Relaxed structures from a DFT study of AlH3(N(CH3)3) adsorbed on Ir(111) precovered with 11.6 F per nm²

They can include metastable forms and reference structures, such as a clean host or a free molecule. Learned potentials proposed many of the starting structures, and made any amorphous part.

A slab (AlC3F12H12Ir96N), relaxed in rev-vdW-DF2 with the first 64 atoms held:
125
Lattice="10.9144 0 0 -5.4572 9.4522 0 0 0 30" pbc="T T F"
Ir 1.364 0.788 6
Ir 4.093 0.788 6
Ir 6.822 0.788 6
Ir 9.55 0.788 6
Ir 0 3.151 6
Ir 2.729 3.151 6
Ir 5.457 3.151 6
Ir 8.186 3.151 6
Ir -1.364 5.514 6
Ir 1.364 5.514 6
Ir 4.093 5.514 6
Ir 6.822 5.514 6
Ir -2.729 7.877 6
Ir 0 7.877 6
Ir 2.729 7.877 6
Ir 5.457 7.877 6
Ir 0 0 8.228
Ir 2.729 0 8.228
Ir 5.457 0 8.228
Ir 8.186 0 8.228
Ir -1.364 2.363 8.228
Ir 1.364 2.363 8.228
Ir 4.093 2.363 8.228
Ir 6.822 2.363 8.228
Ir -2.729 4.726 8.228
Ir 0 4.726 8.228
Ir 2.729 4.726 8.228
Ir 5.457 4.726 8.228
Ir -4.093 7.089 8.228
Ir -1.364 7.089 8.228
Ir 1.364 7.089 8.228
Ir 4.093 7.089 8.228
Ir 0 1.575 10.456
Ir 2.729 1.575 10.456
Ir 5.457 1.575 10.456
Ir 8.186 1.575 10.456
Ir -1.364 3.938 10.456
Ir 1.364 3.938 10.456
Ir 4.093 3.938 10.456
Ir 6.822 3.938 10.456
Ir -2.729 6.301 10.456
Ir 0 6.301 10.456
Ir 2.729 6.301 10.456
Ir 5.457 6.301 10.456
Ir -4.093 8.665 10.456
Ir -1.364 8.665 10.456
Ir 1.364 8.665 10.456
Ir 4.093 8.665 10.456
Ir 1.364 0.788 12.684
Ir 4.093 0.788 12.684
Ir 6.822 0.788 12.684
Ir 9.55 0.788 12.684
Ir 0 3.151 12.684
Ir 2.729 3.151 12.684
Ir 5.457 3.151 12.684
Ir 8.186 3.151 12.684
Ir -1.364 5.514 12.684
Ir 1.364 5.514 12.684
Ir 4.093 5.514 12.684
Ir 6.822 5.514 12.684
Ir -2.729 7.877 12.684
Ir 0 7.877 12.684
Ir 2.729 7.877 12.684
Ir 5.457 7.877 12.684
Ir 9.557 2.338 14.917
Ir 0.025 4.733 14.917
Ir 2.747 4.707 14.921
Ir 5.454 4.707 14.918
Ir 8.175 4.732 14.913
Ir -4.078 7.102 14.918
Ir 1.362 7.101 14.918
Ir 4.099 7.086 14.868
Ir -5.431 9.446 14.921
Ir 2.717 9.448 14.918
Ir 1.374 2.358 14.952
Ir 4.1 2.356 14.963
Ir 6.826 2.357 14.951
Ir -1.357 7.088 14.951
Ir -2.719 9.449 14.963
Ir 0.002 9.451 14.962
Ir -1.358 3.934 17.028
Ir -0.004 1.579 17.098
Ir 2.732 1.573 17.111
Ir 5.472 1.573 17.112
Ir 8.206 1.577 17.1
Ir 1.359 3.94 17.098
Ir 6.846 3.938 17.096
Ir 4.1 3.952 17.115
Ir -2.716 6.28 17.096
Ir 0.009 6.283 17.1
Ir 2.706 6.28 17.088
Ir 5.506 6.273 17.084
Ir -4.101 8.651 17.115
Ir -1.355 8.653 17.112
Ir 1.389 8.65 17.11
Ir 4.1 8.694 17.088
H 2.464 6.133 18.699
H 5.764 6.126 18.692
H 4.106 8.976 18.7
F -0.016 1.591 19.025
F 2.736 1.571 19.014
F 5.478 1.572 19.015
F 8.232 1.593 19.026
F 1.342 3.945 19.025
F 6.872 3.943 19.024
F -2.708 6.255 19.024
F 0.008 6.253 19.026
Al 4.117 7.074 18.96
F -1.351 8.649 19.015
F 4.107 4.106 19.071
F -4.23 8.567 19.071
F 1.521 8.575 19.065
N 4.123 7.067 20.882
H 2.865 5.343 20.987
H 5.319 5.3 20.977
H 6.245 6.84 20.983
H 1.994 6.915 20.993
H 3.258 9.017 21.001
H 5.055 8.987 20.991
C 5.344 6.331 21.355
C 2.878 6.376 21.363
C 4.15 8.489 21.367
H 5.345 6.327 22.456
H 2.883 6.375 22.463
H 4.154 8.482 22.467

A slab (AlC3F12H12Ir96N), relaxed in rev-vdW-DF2 with the first 64 atoms held:
125
Lattice="10.9144 0 0 -5.4572 9.4522 0 0 0 30" pbc="T T F"
Ir 1.364 0.788 6
Ir 4.093 0.788 6
Ir 6.822 0.788 6
Ir 9.55 0.788 6
Ir 0 3.151 6
Ir 2.729 3.151 6
Ir 5.457 3.151 6
Ir 8.186 3.151 6
Ir -1.364 5.514 6
Ir 1.364 5.514 6
Ir 4.093 5.514 6
Ir 6.822 5.514 6
Ir -2.729 7.877 6
Ir 0 7.877 6
Ir 2.729 7.877 6
Ir 5.457 7.877 6
Ir 0 0 8.228
Ir 2.729 0 8.228
Ir 5.457 0 8.228
Ir 8.186 0 8.228
Ir -1.364 2.363 8.228
Ir 1.364 2.363 8.228
Ir 4.093 2.363 8.228
Ir 6.822 2.363 8.228
Ir -2.729 4.726 8.228
Ir 0 4.726 8.228
Ir 2.729 4.726 8.228
Ir 5.457 4.726 8.228
Ir -4.093 7.089 8.228
Ir -1.364 7.089 8.228
Ir 1.364 7.089 8.228
Ir 4.093 7.089 8.228
Ir 0 1.575 10.456
Ir 2.729 1.575 10.456
Ir 5.457 1.575 10.456
Ir 8.186 1.575 10.456
Ir -1.364 3.938 10.456
Ir 1.364 3.938 10.456
Ir 4.093 3.938 10.456
Ir 6.822 3.938 10.456
Ir -2.729 6.301 10.456
Ir 0 6.301 10.456
Ir 2.729 6.301 10.456
Ir 5.457 6.301 10.456
Ir -4.093 8.665 10.456
Ir -1.364 8.665 10.456
Ir 1.364 8.665 10.456
Ir 4.093 8.665 10.456
Ir 1.364 0.788 12.684
Ir 4.093 0.788 12.684
Ir 6.822 0.788 12.684
Ir 9.55 0.788 12.684
Ir 0 3.151 12.684
Ir 2.729 3.151 12.684
Ir 5.457 3.151 12.684
Ir 8.186 3.151 12.684
Ir -1.364 5.514 12.684
Ir 1.364 5.514 12.684
Ir 4.093 5.514 12.684
Ir 6.822 5.514 12.684
Ir -2.729 7.877 12.684
Ir 0 7.877 12.684
Ir 2.729 7.877 12.684
Ir 5.457 7.877 12.684
Ir 0.024 0 14.922
Ir 8.176 0.001 14.914
Ir 4.085 2.364 14.924
Ir 6.843 2.369 14.92
Ir -2.72 4.727 14.948
Ir 2.738 4.713 14.92
Ir 5.461 4.708 14.915
Ir -4.074 7.096 14.92
Ir 1.362 7.091 14.918
Ir 4.099 7.085 14.867
Ir 0.001 9.433 14.925
Ir -1.351 2.356 14.95
Ir 1.369 2.358 14.957
Ir 0.01 4.722 14.954
Ir -1.358 7.082 14.955
Ir -2.718 9.448 14.958
Ir 5.471 1.573 17.043
Ir 0.01 1.56 17.102
Ir 2.763 1.572 17.109
Ir 8.171 1.562 17.097
Ir -1.358 3.932 17.099
Ir 1.388 3.937 17.102
Ir 4.114 3.931 17.113
Ir 6.813 3.921 17.101
Ir -2.726 6.303 17.1
Ir 0.019 6.304 17.102
Ir 2.712 6.284 17.087
Ir 5.5 6.273 17.084
Ir -4.097 8.654 17.113
Ir -1.341 8.675 17.113
Ir 1.377 8.671 17.11
Ir 4.096 8.696 17.082
H 2.482 6.138 18.701
H 5.752 6.118 18.693
H 4.097 8.985 18.693
F 8.15 1.549 19.025
F 0.01 1.551 19.019
F 2.805 1.576 19.022
F -1.356 3.928 18.998
F 1.396 3.94 19.018
F 6.795 3.895 19.029
F -2.731 6.3 19.018
F 0.032 6.301 19.019
Al 4.121 7.088 18.961
F -1.308 8.703 19.025
F 4.114 4.086 19.075
F -4.232 8.569 19.07
F 1.514 8.586 19.072
N 4.124 7.092 20.884
H 2.9 5.344 20.994
H 5.355 5.349 20.992
H 1.998 6.898 20.992
H 6.25 6.907 20.987
H 3.222 9.026 20.989
H 5.018 9.03 20.985
C 2.892 6.378 21.366
C 5.359 6.383 21.363
C 4.122 8.517 21.361
H 2.895 6.382 22.466
H 5.358 6.387 22.463
H 4.124 8.516 22.461

A slab (AlC3F12H12Ir96N), relaxed in rev-vdW-DF2 with the first 64 atoms held:
125
Lattice="10.9144 0 0 -5.4572 9.4522 0 0 0 30" pbc="T T F"
Ir 1.364 0.788 6
Ir 4.093 0.788 6
Ir 6.822 0.788 6
Ir 9.55 0.788 6
Ir 0 3.151 6
Ir 2.729 3.151 6
Ir 5.457 3.151 6
Ir 8.186 3.151 6
Ir -1.364 5.514 6
Ir 1.364 5.514 6
Ir 4.093 5.514 6
Ir 6.822 5.514 6
Ir -2.729 7.877 6
Ir 0 7.877 6
Ir 2.729 7.877 6
Ir 5.457 7.877 6
Ir 0 0 8.228
Ir 2.729 0 8.228
Ir 5.457 0 8.228
Ir 8.186 0 8.228
Ir -1.364 2.363 8.228
Ir 1.364 2.363 8.228
Ir 4.093 2.363 8.228
Ir 6.822 2.363 8.228
Ir -2.729 4.726 8.228
Ir 0 4.726 8.228
Ir 2.729 4.726 8.228
Ir 5.457 4.726 8.228
Ir -4.093 7.089 8.228
Ir -1.364 7.089 8.228
Ir 1.364 7.089 8.228
Ir 4.093 7.089 8.228
Ir 0 1.575 10.456
Ir 2.729 1.575 10.456
Ir 5.457 1.575 10.456
Ir 8.186 1.575 10.456
Ir -1.364 3.938 10.456
Ir 1.364 3.938 10.456
Ir 4.093 3.938 10.456
Ir 6.822 3.938 10.456
Ir -2.729 6.301 10.456
Ir 0 6.301 10.456
Ir 2.729 6.301 10.456
Ir 5.457 6.301 10.456
Ir -4.093 8.665 10.456
Ir -1.364 8.665 10.456
Ir 1.364 8.665 10.456
Ir 4.093 8.665 10.456
Ir 1.364 0.788 12.684
Ir 4.093 0.788 12.684
Ir 6.822 0.788 12.684
Ir 9.55 0.788 12.684
Ir 0 3.151 12.684
Ir 2.729 3.151 12.684
Ir 5.457 3.151 12.684
Ir 8.186 3.151 12.684
Ir -1.364 5.514 12.684
Ir 1.364 5.514 12.684
Ir 4.093 5.514 12.684
Ir 6.822 5.514 12.684
Ir -2.729 7.877 12.684
Ir 0 7.877 12.684
Ir 2.729 7.877 12.684
Ir 5.457 7.877 12.684
Ir 0.018 0.002 14.922
Ir 8.177 0 14.923
Ir 0.011 4.721 14.944
Ir 2.74 4.707 14.922
Ir 5.459 4.705 14.915
Ir 8.192 4.702 14.913
Ir -4.091 7.102 14.882
Ir -1.345 7.095 14.923
Ir 1.362 7.098 14.915
Ir 4.096 7.085 14.867
Ir 5.461 0.002 14.96
Ir -1.353 2.351 14.951
Ir 1.372 2.356 14.958
Ir 4.1 2.356 14.964
Ir 6.825 2.354 14.956
Ir -2.719 9.451 14.958
Ir -2.729 6.303 17.024
Ir 0.009 1.555 17.104
Ir 2.737 1.566 17.113
Ir 5.468 1.572 17.113
Ir 8.197 1.56 17.104
Ir -1.368 3.95 17.091
Ir 1.377 3.939 17.099
Ir 4.103 3.957 17.115
Ir 6.833 3.95 17.102
Ir -0.006 6.302 17.097
Ir 2.702 6.281 17.082
Ir 5.524 6.275 17.09
Ir -4.088 8.629 17.115
Ir -1.366 8.64 17.113
Ir 1.386 8.648 17.111
Ir 4.105 8.683 17.09
H 2.441 6.139 18.689
H 5.798 6.139 18.698
H 4.118 8.948 18.704
F 0.012 1.543 19.021
F 2.744 1.562 19.016
F 5.471 1.573 19.017
F 8.204 1.554 19.021
F 1.383 3.944 19.017
F -1.379 3.975 19.001
F 6.855 4.009 19.033
F -0.019 6.298 19.023
Al 4.113 7.043 18.961
F -1.385 8.605 19.025
F 4.11 4.141 19.075
F -4.209 8.49 19.086
F 1.51 8.572 19.065
H 1.924 6.877 20.924
N 4.053 7.059 20.884
H 3.153 8.996 20.95
H 2.816 5.317 20.964
H 5.28 5.317 21.034
H 4.949 8.997 21.003
H 6.167 6.883 21.089
C 2.802 6.354 21.329
C 5.264 6.349 21.414
C 4.04 8.487 21.353
H 2.77 6.364 22.428
H 5.213 6.342 22.513
H 4.007 8.493 22.452
